Relaxed point defects in InAlO3 (P63/mmc)

Each is one defect in a periodic cell, named by the atoms that it adds and removes. Nearby atoms may have rearranged, and its site needn't be the most stable one. Unless it was free, the lattice is the bulk crystal's, which may come from another functional.

One interstitial As atom (Al18AsIn18O54, charge -3), loosely relaxed in r2SCAN:
91
Lattice="9.7531 0 0 4.8765 8.4464 0 0 0 11.8731" pbc="T T T"
In 8.079 8.396 0.047
In 8.189 2.743 0.082
In 6.527 5.511 0.105
In 3.25 5.63 0.173
O 3.42 1.799 1.001
O 6.46 1.791 1.024
O 11.301 4.76 0.992
O 9.757 7.521 1.032
O 12.979 7.559 1.029
O 8.191 4.647 1.109
O 6.5 7.338 1.102
As 10.155 1.662 1.212
O 4.861 4.568 1.185
Al 6.445 1.745 2.941
Al 3.332 1.808 2.871
O 2.747 3.432 2.899
Al 4.301 4.343 2.945
Al 11.277 4.72 2.932
O 12.889 5.778 2.869
O 8.1 8.442 2.894
O 7.84 2.705 3.002
Al 8.383 4.565 3.021
O 9.78 5.863 3.021
Al 6.519 7.427 2.971
Al 12.973 7.514 2.961
Al 9.715 7.578 2.953
O 11.355 8.405 2.976
O 4.951 2.568 3.082
O 9.977 3.578 3.193
O 6.826 5.665 3.166
O 4.81 8.321 3.172
Al 9.421 1.945 3.321
O 4.743 4.637 4.72
O 3.134 1.755 4.832
O 6.55 1.789 4.945
O 8.221 4.506 4.925
O 11.425 4.758 4.912
O 12.92 7.453 4.897
O 6.536 7.561 4.87
O 9.687 7.604 4.881
O 9.67 1.8 5.044
In 6.514 5.554 5.563
In 4.846 2.753 5.766
In 11.365 2.835 5.849
In 9.745 5.639 5.834
In 4.859 8.341 5.889
In 3.249 5.604 6.006
In 11.348 8.407 5.972
In 8.091 8.415 6.066
In 8.081 2.781 6.171
O 1.553 0.959 7.036
O 4.867 0.988 7.028
O 3.275 3.664 6.999
O 6.376 3.792 6.972
O 9.824 3.75 7.039
O 8.074 6.447 6.965
O 4.952 6.484 6.97
O 11.331 6.545 7.036
O 8.156 0.82 7.064
O 8.093 2.801 8.738
O 8.159 8.36 8.72
Al 1.661 0.882 8.825
Al 3.291 3.742 8.838
Al 9.749 3.775 8.845
O 3.257 5.606 8.773
Al 4.897 6.476 8.844
Al 8.113 6.511 8.846
O 11.347 8.405 8.835
Al 4.872 0.902 8.864
Al 8.095 0.883 8.862
O 4.893 2.796 8.922
Al 6.484 3.744 8.859
O 6.505 5.581 8.895
O 9.74 5.646 8.861
Al 11.361 6.546 8.875
O 4.877 8.344 8.945
O 1.662 2.824 8.952
O 1.799 0.828 10.588
O 8.043 0.936 10.647
O 9.665 3.806 10.637
O 4.846 0.865 10.683
O 3.361 3.846 10.711
O 4.868 6.375 10.747
O 8.087 6.544 10.736
O 11.424 6.531 10.709
O 6.571 3.706 10.768
In 1.714 2.9 11.52
In 4.882 8.301 11.539
In 4.919 2.753 11.771
In 9.725 5.634 11.81
In 11.362 8.411 11.789

One interstitial As atom (Al18AsIn18O54, charge -1), loosely relaxed in r2SCAN:
91
Lattice="9.7531 0 0 4.8765 8.4464 0 0 0 11.8731" pbc="T T T"
In 8.132 2.836 0.036
In 9.761 5.632 0.049
In 12.995 5.622 0.028
In 4.882 2.812 0.127
O 6.522 1.829 1.128
O 3.208 1.871 1.109
O 9.818 2.289 1.091
O 4.88 4.723 1.125
O 8.121 4.705 1.098
O 11.377 4.678 1.087
O 6.831 7.345 1.076
O 9.757 7.505 1.086
O 12.423 7.189 1.277
As 14.212 8.255 2.035
O 1.105 0.644 2.852
Al 9.796 2.086 2.939
O 9.748 5.623 2.949
Al 6.694 7.453 2.935
Al 3.139 1.806 2.973
Al 6.502 1.86 3.003
O 4.861 2.795 2.965
O 8.086 2.88 3.004
Al 4.868 4.682 3.002
Al 8.119 4.691 2.986
Al 11.343 4.701 2.977
O 6.53 5.573 3.04
Al 9.743 7.466 2.983
O 8.282 8.403 3.048
O 11.423 2.972 3.119
O 3.192 5.479 3.094
Al 12.614 7.256 3.144
O 11.231 8.444 3.148
O 9.677 1.876 4.827
O 6.478 7.468 4.829
O 3.246 1.846 4.855
O 6.499 1.893 4.885
O 4.861 4.672 4.887
O 8.17 4.7 4.89
O 11.316 4.778 4.922
O 9.74 7.414 4.924
O 12.974 7.463 4.899
In 11.358 2.823 5.818
In 0 0.001 5.892
In 6.472 0.002 5.933
In 6.497 5.614 5.895
In 8.117 8.426 5.904
In 4.861 2.8 5.955
In 8.114 2.816 5.957
In 3.243 5.604 6.01
In 9.74 5.623 6.086
O 1.606 0.95 7.005
O 4.865 0.929 7.034
O 8.14 0.908 7.038
O 3.221 3.713 7.031
O 9.767 3.687 7.042
O 6.494 3.764 7.044
O 4.893 6.594 7.04
O 8.058 6.581 7.048
O 11.41 6.61 7.066
Al 1.665 0.963 8.849
O 9.756 5.631 8.798
O 3.266 0.009 8.884
O 6.495 0.017 8.92
Al 4.877 0.949 8.908
Al 8.107 0.951 8.889
O 1.641 2.826 8.933
O 4.879 2.815 8.876
O 8.115 2.813 8.89
Al 3.263 3.745 8.906
Al 6.494 3.745 8.921
Al 9.755 3.753 8.892
O 3.264 5.613 8.868
O 6.497 5.614 8.936
Al 4.883 6.541 8.888
Al 8.127 6.568 8.895
Al 11.383 6.571 8.901
O 0.02 0.009 8.977
O 1.724 0.978 10.726
O 9.734 3.808 10.721
O 11.376 6.546 10.729
O 8.182 6.554 10.722
O 4.886 0.981 10.782
O 8.099 0.959 10.766
O 6.485 3.721 10.8
O 3.313 3.763 10.781
O 4.856 6.525 10.761
In 0.098 0.041 11.555
In 11.406 2.874 11.802
In 6.531 5.615 11.849
In 11.364 8.433 11.847
In 8.189 8.443 11.867

One interstitial As atom (Al18AsIn18O54, charge +1), loosely relaxed in r2SCAN:
91
Lattice="9.7531 0 0 4.8765 8.4464 0 0 0 11.8731" pbc="T T T"
In 8.084 2.825 0.017
In 6.504 5.609 0.008
In 9.743 5.653 0.041
In 11.382 8.445 0.016
In 3.266 5.647 0.072
O 6.498 1.873 1.119
O 4.891 4.662 1.131
O 8.125 4.677 1.13
O 11.372 4.779 1.066
O 6.492 7.451 1.082
O 9.762 7.505 1.102
O 13.006 7.513 1.102
O 9.379 1.736 1.286
O 3.624 1.766 1.287
As 1.616 1.795 1.428
O 11.326 2.888 2.916
Al 11.372 4.766 2.93
Al 6.506 1.865 2.999
Al 4.895 4.704 3.004
Al 8.105 4.707 3.004
O 3.256 5.623 2.958
O 6.499 5.649 3.01
O 9.744 5.628 2.983
Al 6.5 7.523 2.984
Al 9.782 7.468 2.992
Al 12.98 7.47 2.992
O 8.188 8.352 3.05
O 11.379 8.436 2.973
Al 3.528 1.726 3.125
Al 9.488 1.755 3.137
O 4.959 2.837 3.109
O 8.044 2.846 3.084
O 14.571 8.367 3.08
O 11.386 4.653 4.812
O 6.514 1.823 4.89
O 3.248 1.854 4.875
O 9.737 1.869 4.893
O 4.862 4.709 4.87
O 8.135 4.697 4.872
O 6.512 7.537 4.872
O 9.783 7.496 4.871
O 12.966 7.477 4.87
In 1.625 2.811 5.929
In 4.901 2.815 5.938
In 6.504 5.642 5.928
In 9.763 5.626 5.918
In 4.866 8.413 5.948
In 8.104 2.817 5.982
In 12.996 5.624 5.951
In 8.139 8.416 5.984
In 11.381 8.426 5.989
O 4.87 0.943 7.034
O 8.146 0.925 7.037
O 1.62 0.963 7.043
O 3.244 3.725 7.013
O 9.774 3.745 7.016
O 6.492 3.775 7.027
O 8.129 6.547 7.034
O 11.373 6.54 7.032
O 4.889 6.56 7.033
Al 3.333 3.795 8.832
Al 9.676 3.8 8.834
Al 1.627 0.867 8.867
Al 4.889 0.932 8.895
Al 8.122 0.931 8.895
O 4.903 2.807 8.878
O 8.107 2.808 8.851
Al 6.504 3.759 8.897
O 3.258 5.641 8.853
O 6.507 5.629 8.91
O 9.755 5.644 8.881
Al 4.88 6.555 8.899
Al 8.133 6.557 8.9
Al 11.382 6.566 8.903
O 4.866 8.426 8.908
O 8.146 8.428 8.883
O 11.381 8.441 8.892
O 11.381 2.849 8.99
O 1.635 0.82 10.719
O 3.416 3.843 10.703
O 9.583 3.833 10.704
O 4.87 0.944 10.771
O 8.131 0.958 10.768
O 6.511 3.754 10.769
O 4.867 6.525 10.774
O 8.135 6.542 10.776
O 11.39 6.562 10.772
In 11.379 3.022 11.202
In 4.843 8.386 11.797
In 8.16 8.39 11.833
In 4.922 2.823 11.864

One interstitial As atom (Al18AsIn18O54, charge +3), loosely relaxed in r2SCAN:
91
Lattice="9.7531 0 0 4.8765 8.4464 0 0 0 11.8731" pbc="T T T"
In 11.357 8.411 0.11
In 1.666 2.816 0.163
In 6.483 5.598 0.242
O 9.605 1.768 0.885
O 3.364 1.73 0.995
O 11.33 4.83 0.996
O 9.66 7.433 1.034
O 8.161 4.54 1.104
O 4.767 4.608 1.132
O 6.409 7.578 1.103
O 6.607 1.936 1.204
O 13.128 7.535 1.206
As 8.992 1.414 2.48
O 2.018 3.018 2.615
Al 3.315 1.798 2.812
Al 11.361 4.751 2.813
O 6.531 5.623 2.845
Al 9.659 7.432 2.922
O 11.195 8.318 2.859
Al 6.269 1.656 2.966
Al 4.869 4.665 2.955
Al 8.237 4.699 2.951
O 9.779 5.661 2.998
Al 12.715 7.38 2.966
Al 6.583 7.561 2.951
O 8.185 8.421 3
O 0.758 0.78 3.119
O 4.84 2.722 3.058
O 9.208 3.049 3.118
O 12.924 5.611 3.062
Al 10.863 2.493 4.03
O 6.605 1.826 4.727
O 13.031 7.591 4.727
O 2.849 1.888 4.752
O 11.207 4.304 4.753
O 8.033 4.63 4.804
O 4.876 4.668 4.794
O 6.419 7.421 4.804
O 9.762 7.49 4.843
O 9.865 1.919 5.333
In 4.825 2.774 5.778
In 9.708 5.576 5.832
In 12.96 5.574 5.772
In 8.077 8.402 5.831
In 8.087 2.81 6.016
In 6.476 5.593 6.017
In 4.871 8.381 6.016
In 11.346 8.407 6.027
In 1.608 2.784 6.614
O 4.783 0.98 6.935
O 11.387 6.436 6.934
O 6.426 3.659 7.002
O 3.35 3.791 7.026
O 4.774 6.517 7.001
O 8.145 6.559 7.004
O 1.676 0.733 7.148
O 8.097 0.9 7.052
O 9.618 3.868 7.149
O 11.316 8.39 8.748
O 1.625 2.795 8.81
O 6.476 5.596 8.774
Al 4.864 0.914 8.883
Al 8.062 0.879 8.896
O 4.854 2.776 8.939
Al 6.445 3.737 8.878
Al 3.284 3.75 8.944
O 12.975 5.599 8.941
Al 4.85 6.496 8.877
Al 8.1 6.533 8.885
Al 11.367 6.54 8.881
Al 1.64 0.848 8.966
O 8.079 2.788 8.993
Al 9.703 3.783 8.967
O 9.744 5.652 9.006
O 4.846 8.385 8.989
O 8.159 8.398 9.009
O 8.016 0.849 10.75
O 4.972 0.907 10.771
O 1.619 1 10.783
O 3.2 3.7 10.789
O 9.825 3.688 10.784
O 6.423 3.824 10.77
O 4.916 6.433 10.769
O 7.995 6.47 10.782
O 11.415 6.635 10.771
In 8.063 2.824 11.59
In 4.872 8.35 11.594
In 9.717 5.625 11.727
In 8.123 8.385 11.721
In 4.879 2.786 11.789
In 3.245 5.614 11.783

One interstitial As atom (Al18AsIn18O54, charge -2, atomic moments summing to 0.8 μB), loosely relaxed in r2SCAN:
91
Lattice="9.7531 0 0 4.8765 8.4464 0 0 0 11.8731" pbc="T T T"
In 8.099 8.401 0.037
In 8.168 2.752 0.052
In 6.516 5.54 0.114
In 3.264 5.645 0.163
O 3.426 1.793 0.991
O 6.481 1.783 1.021
O 11.319 4.764 0.967
O 9.755 7.503 1.037
O 13.025 7.598 1.028
O 8.178 4.64 1.094
O 6.42 7.429 1.093
O 4.87 4.584 1.186
As 10.241 1.835 1.284
Al 6.438 1.726 2.942
Al 3.341 1.804 2.868
O 2.762 3.433 2.884
Al 4.309 4.343 2.938
Al 11.29 4.708 2.91
O 12.888 5.785 2.861
O 8.101 8.433 2.89
O 7.845 2.671 3.011
O 9.989 3.49 3.026
Al 8.358 4.555 2.987
O 9.78 5.812 3.009
Al 6.514 7.452 2.978
Al 9.71 7.54 2.957
Al 12.961 7.518 2.978
O 11.344 8.386 2.966
O 4.957 2.566 3.067
O 6.838 5.691 3.122
O 14.526 8.383 3.174
Al 9.386 1.857 3.375
O 4.755 4.634 4.708
O 3.138 1.755 4.827
O 6.544 1.773 4.946
O 8.234 4.491 4.892
O 11.389 4.713 4.883
O 12.923 7.455 4.901
O 6.502 7.559 4.862
O 9.686 7.574 4.871
O 9.682 1.819 5.076
In 6.517 5.55 5.566
In 4.85 2.747 5.769
In 9.74 5.626 5.847
In 11.379 2.82 5.892
In 4.852 8.34 5.941
In 3.239 5.593 5.967
In 8.086 8.408 6.034
In 11.338 8.396 5.98
In 8.076 2.781 6.176
O 1.569 0.95 7.049
O 4.848 0.963 7.03
O 3.281 3.675 6.995
O 6.384 3.798 6.966
O 4.941 6.463 6.967
O 8.071 6.458 6.966
O 11.332 6.529 7.033
O 8.141 0.825 7.067
O 9.821 3.75 7.055
Al 1.646 0.865 8.844
O 8.09 2.796 8.754
Al 3.315 3.752 8.829
O 3.255 5.609 8.786
Al 4.893 6.476 8.844
O 8.139 8.368 8.78
Al 4.869 0.903 8.866
Al 8.102 0.881 8.867
O 4.903 2.792 8.903
Al 6.484 3.747 8.861
Al 9.738 3.778 8.852
O 6.503 5.584 8.899
O 9.732 5.651 8.883
Al 8.103 6.516 8.854
Al 11.366 6.546 8.877
O 4.873 8.343 8.921
O 11.355 8.41 8.851
O 1.679 2.814 8.978
O 1.712 0.816 10.642
O 9.667 3.792 10.645
O 4.849 0.874 10.687
O 8.091 0.931 10.67
O 3.408 3.861 10.699
O 11.428 6.54 10.716
O 6.568 3.717 10.769
O 4.874 6.404 10.757
O 8.074 6.548 10.761
In 1.749 2.923 11.44
In 4.871 8.327 11.593
In 4.933 2.762 11.788
In 9.728 5.631 11.803
In 11.358 8.409 11.792

One interstitial As atom (Al18AsIn18O54, atomic moments summing to 0.6 μB), loosely relaxed in r2SCAN:
91
Lattice="9.7531 0 0 4.8765 8.4464 0 0 0 11.8731" pbc="T T T"
In 8.114 2.834 0.043
In 6.518 5.601 0.005
In 9.747 5.624 0.038
In 8.155 8.434 0.044
In 4.867 2.802 0.105
O 6.515 1.827 1.13
O 3.207 1.865 1.133
O 4.866 4.716 1.13
O 8.117 4.695 1.118
O 11.359 4.675 1.099
O 6.757 7.334 1.148
O 9.746 7.491 1.096
O 9.76 2.217 1.166
O 12.47 7.21 1.207
As 14.26 8.29 1.831
O 1.002 0.584 2.863
Al 3.199 1.842 2.998
Al 6.498 1.875 3.009
Al 9.845 2.14 3.018
O 4.872 2.806 2.977
O 8.1 2.858 3.03
Al 4.875 4.679 3.008
Al 8.121 4.689 3
Al 11.363 4.718 2.99
O 9.752 5.626 2.965
Al 6.761 7.463 3.005
Al 9.763 7.476 2.99
O 8.297 8.434 3.045
O 6.391 0.009 3.109
O 11.46 2.971 3.1
O 3.215 5.526 3.071
O 6.524 5.591 3.055
Al 12.658 7.301 3.083
O 13.017 7.498 4.848
O 3.243 1.852 4.873
O 6.502 1.89 4.885
O 9.708 1.901 4.855
O 4.867 4.68 4.884
O 8.166 4.7 4.887
O 11.336 4.767 4.911
O 9.757 7.434 4.91
O 6.509 7.476 4.851
In 0.017 0.009 5.896
In 6.488 0.003 5.926
In 11.379 2.836 5.888
In 6.505 5.613 5.917
In 8.139 8.432 5.944
In 4.867 2.806 5.962
In 8.114 2.824 5.968
In 3.251 5.617 5.981
In 9.745 5.626 6.059
O 1.607 0.943 7.016
O 4.881 0.934 7.038
O 8.149 0.905 7.032
O 3.24 3.733 7.036
O 9.763 3.708 7.046
O 6.489 3.76 7.044
O 4.886 6.602 7.031
O 8.08 6.575 7.048
O 11.414 6.606 7.05
Al 1.688 0.974 8.847
O 9.746 5.626 8.835
O 6.483 0.007 8.919
Al 4.869 0.944 8.912
Al 8.072 0.967 8.865
O 1.633 2.826 8.912
O 4.874 2.811 8.891
O 8.112 2.821 8.882
Al 3.255 3.74 8.911
Al 6.49 3.744 8.922
Al 9.75 3.751 8.903
O 3.251 5.607 8.876
O 6.501 5.609 8.916
Al 4.878 6.5 8.862
Al 8.123 6.563 8.904
Al 11.371 6.563 8.892
O 8.14 8.445 8.875
O 0.014 0.002 9.004
O 1.743 0.991 10.729
O 8.046 0.988 10.74
O 4.859 6.458 10.737
O 11.358 6.537 10.724
O 4.85 0.965 10.788
O 3.276 3.733 10.788
O 6.479 3.723 10.804
O 9.735 3.766 10.752
O 8.141 6.564 10.752
In 0.052 0.01 11.312
In 11.326 8.429 11.818
In 11.383 2.844 11.869
In 12.97 5.588 11.864

One interstitial As atom (Al18AsIn18O54, charge +2, atomic moments summing to 0.8 μB), loosely relaxed in r2SCAN:
91
Lattice="9.7531 0 0 4.8765 8.4464 0 0 0 11.8731" pbc="T T T"
In 4.929 2.82 0.007
In 8.075 2.821 0.023
In 6.504 5.62 0.03
In 11.381 8.433 0.01
In 3.263 5.639 0.097
In 9.743 5.643 0.073
O 6.498 1.86 1.124
O 4.891 4.657 1.135
O 8.12 4.666 1.134
O 11.373 4.684 1.085
O 6.495 7.539 1.093
O 9.746 7.516 1.106
O 13.018 7.522 1.105
O 3.529 1.787 1.314
O 9.467 1.76 1.306
As 1.613 1.96 1.298
O 1.59 2.739 2.919
Al 6.506 1.856 3.008
Al 4.897 4.699 3.01
Al 8.105 4.701 3.01
Al 11.374 4.761 2.954
O 3.249 5.619 2.955
O 9.75 5.622 2.969
O 6.5 5.651 2.989
Al 6.501 7.502 3.013
Al 9.77 7.475 2.99
Al 12.989 7.477 2.99
O 11.378 8.431 2.976
O 4.956 2.829 3.094
O 8.051 2.833 3.078
O 4.849 8.39 3.072
O 8.156 8.382 3.052
Al 3.523 1.738 3.165
Al 9.493 1.756 3.173
O 11.382 4.611 4.795
O 6.511 1.821 4.891
O 3.253 1.862 4.905
O 9.739 1.871 4.918
O 4.869 4.703 4.864
O 8.129 4.694 4.866
O 6.509 7.524 4.883
O 9.771 7.492 4.859
O 12.98 7.48 4.859
In 3.246 5.624 5.929
In 6.504 5.638 5.943
In 9.759 5.625 5.907
In 1.626 2.807 5.968
In 4.909 2.81 5.956
In 8.097 2.81 5.987
In 4.866 8.407 5.964
In 8.14 8.409 5.988
In 11.38 8.416 5.974
O 4.875 0.925 7.039
O 8.138 0.912 7.042
O 1.623 0.953 7.047
O 3.257 3.742 7
O 6.496 3.775 7.03
O 9.757 3.756 7.002
O 8.132 6.546 7.039
O 11.376 6.53 7.025
O 4.883 6.554 7.038
O 8.101 2.803 8.847
Al 3.365 3.812 8.804
Al 9.645 3.816 8.804
Al 1.628 0.859 8.856
Al 4.89 0.927 8.896
Al 8.118 0.926 8.896
O 4.91 2.802 8.864
O 11.382 2.874 8.92
Al 6.504 3.758 8.903
O 3.26 5.647 8.865
O 6.506 5.626 8.913
O 9.753 5.65 8.88
Al 4.883 6.553 8.901
Al 8.129 6.555 8.902
Al 11.382 6.562 8.906
O 4.869 8.424 8.925
O 8.143 8.425 8.907
O 11.38 8.431 8.924
O 1.633 0.882 10.714
O 3.456 3.849 10.692
O 9.545 3.844 10.69
O 4.865 0.957 10.787
O 8.135 0.967 10.782
O 6.508 3.758 10.778
O 4.874 6.517 10.787
O 8.13 6.531 10.788
O 11.387 6.529 10.799
In 11.379 3.059 11.05
In 4.848 8.387 11.772
In 8.155 8.39 11.802
